Relaxed crystal structures

BiPtI (P-3m1), relaxed in r2SCAN+rVV10:
{"group": "P-3m1", "cell": {"a": 4.025, "c": 12.258}, "sites": [["Pt", "2c", 0, 0, 0.2292], ["Bi", "2d", "1/3", "2/3", 0.111], ["I", "2d", "2/3", "1/3", 0.36]]}

BiSeI (P3m1), relaxed in r2SCAN+rVV10:
{"group": "P3m1", "cell": {"a": 4.213, "c": 13.533}, "sites": [["Se", "1b", "1/3", "2/3", 0.1066], ["Bi", "1a", 0, 0, 0.2171], ["I", "1c", "2/3", "1/3", 0.3756], ["I", "1a", 0, 0, 0.6252], ["Bi", "1b", "1/3", "2/3", 0.7837], ["Se", "1c", "2/3", "1/3", 0.894]]}

BiSI (P3m1), relaxed in r2SCAN+rVV10:
{"group": "P3m1", "cell": {"a": 4.149, "c": 13.153}, "sites": [["S", "1b", "1/3", "2/3", 0.1036], ["Bi", "1a", 0, 0, 0.2048], ["I", "1c", "2/3", "1/3", 0.37], ["I", "1a", 0, 0, 0.6286], ["Bi", "1b", "1/3", "2/3", 0.7939], ["S", "1c", "2/3", "1/3", 0.8946]]}

BiOI (R-3m), no spin, relaxed in r2SCAN+rVV10:
{"group": "R-3m", "cell": {"a": 4.041, "c": 32.345}, "sites": [["Bi", "6c", 0, 0, 0.3789], ["O", "6c", 0, 0, 0.3077], ["I", "6c", 0, 0, 0.1138]]}

BiSnI (P3m1), no spin, relaxed in r2SCAN+rVV10:
{"group": "P3m1", "cell": {"a": 4.521, "c": 13.979}, "sites": [["Bi", "1b", "1/3", "2/3", 0.102], ["Sn", "1a", 0, 0, 0.1971], ["I", "1a", 0, 0, 0.3903], ["I", "1b", "1/3", "2/3", 0.6081], ["Sn", "1b", "1/3", "2/3", 0.801], ["Bi", "1c", "2/3", "1/3", 0.8975]]}

BiSiI (P3m1), relaxed in r2SCAN+rVV10:
{"group": "P3m1", "cell": {"a": 4.181, "c": 13.864}, "sites": [["Bi", "1b", "1/3", "2/3", 0.1125], ["Si", "1a", 0, 0, 0.201], ["I", "1a", 0, 0, 0.3778], ["I", "1b", "1/3", "2/3", 0.6059], ["Si", "1b", "1/3", "2/3", 0.7824], ["Bi", "1c", "2/3", "1/3", 0.8711]]}
